Relaxed surfaces of Ca2RhZn6 (P-3m1)

Miller indices refer to the conventional cell with roughly a = 5.7 Å, c = 5.8 Å. A slab's termination, or an adsorbate's site, needn't be the most stable one. Unless it was free, the lattice is the bulk crystal's, which may come from another functional.

A (10-10) slab (4 Ca, 2 Rh and 12 Zn atoms), relaxed in RPBE:
18
Lattice="5.782 0 0 0 6.0183 0 0 0 23.4872" pbc="T T F"
Ca 0 4.986 7.6
Zn 2.891 3.906 7.844
Zn 1.435 1.79 8.218
Zn 4.347 1.79 8.218
Rh 2.891 5.944 9.34
Zn 1.35 3.963 10.177
Zn 4.432 3.963 10.177
Ca 0 0.808 10.845
Zn 2.891 1.954 10.954
Zn 0 4.064 12.533
Ca 2.891 5.21 12.643
Zn 1.541 2.055 13.31
Zn 4.241 2.055 13.31
Rh 0 0.074 14.148
Zn 1.456 4.228 15.27
Zn 4.326 4.228 15.27
Zn 0 2.112 15.643
Ca 2.891 1.032 15.887

A (10-10) slab with H added as an adsorbate (4 Ca, 1 H, 2 Rh and 12 Zn atoms), relaxed in RPBE with the first 11 atoms held:
19
Lattice="5.782 0 0 0 6.0183 0 0 0 23.4872" pbc="T T F"
Ca 0 4.986 6.35
Zn 2.891 3.906 6.594
Zn 1.435 1.79 6.968
Zn 4.347 1.79 6.968
Rh 2.891 5.944 8.09
Zn 1.35 3.963 8.927
Zn 4.432 3.963 8.927
Ca 0 0.808 9.595
Zn 2.891 1.954 9.704
Zn 0 4.064 11.283
Ca 2.891 5.21 11.393
Zn 1.543 2.065 12.035
Zn 4.26 2.036 12.053
Rh 0.051 0.018 12.998
Zn 1.543 4.116 14.02
Zn 4.256 4.168 14.01
Zn 5.756 2.165 14.363
H 0.419 0.157 14.621
Ca 2.846 1.016 14.606

A (10-10) slab with H added as an adsorbate (4 Ca, 1 H, 2 Rh and 12 Zn atoms), relaxed in RPBE with the first 11 atoms held:
19
Lattice="5.782 0 0 0 6.0183 0 0 0 23.4872" pbc="T T F"
Ca 0 4.986 6.35
Zn 2.891 3.906 6.594
Zn 1.435 1.79 6.968
Zn 4.347 1.79 6.968
Rh 2.891 5.944 8.09
Zn 1.35 3.963 8.927
Zn 4.432 3.963 8.927
Ca 0 0.808 9.595
Zn 2.891 1.954 9.704
Zn 0 4.064 11.283
Ca 2.891 5.21 11.393
Zn 1.564 2.066 12.103
Zn 4.218 2.066 12.103
Rh 0 0.044 12.871
Zn 1.371 4.196 14.072
Zn 4.411 4.196 14.072
Zn 0 2.038 14.382
Ca 2.891 0.918 14.641
H 2.891 4.666 15.051

A (10-10) slab with CO added as an adsorbate (1 C, 4 Ca, 1 O, 2 Rh and 12 Zn atoms), relaxed in RPBE with the first 11 atoms held:
20
Lattice="5.782 0 0 0 6.0183 0 0 0 23.4872" pbc="T T F"
Ca 0 4.986 6.35
Zn 2.891 3.906 6.594
Zn 1.435 1.79 6.968
Zn 4.347 1.79 6.968
Rh 2.891 5.944 8.09
Zn 1.35 3.963 8.927
Zn 4.432 3.963 8.927
Ca 0 0.808 9.595
Zn 2.891 1.954 9.704
Zn 0 4.064 11.283
Ca 2.891 5.21 11.393
Zn 1.543 2.041 12.03
Zn 4.239 2.041 12.03
Rh 0 6.014 13.183
Zn 1.648 4.096 13.987
Zn 4.134 4.096 13.987
Zn 0 2.316 14.244
Ca 2.891 1.074 14.649
C 0 5.964 15.043
O 0 5.902 16.237
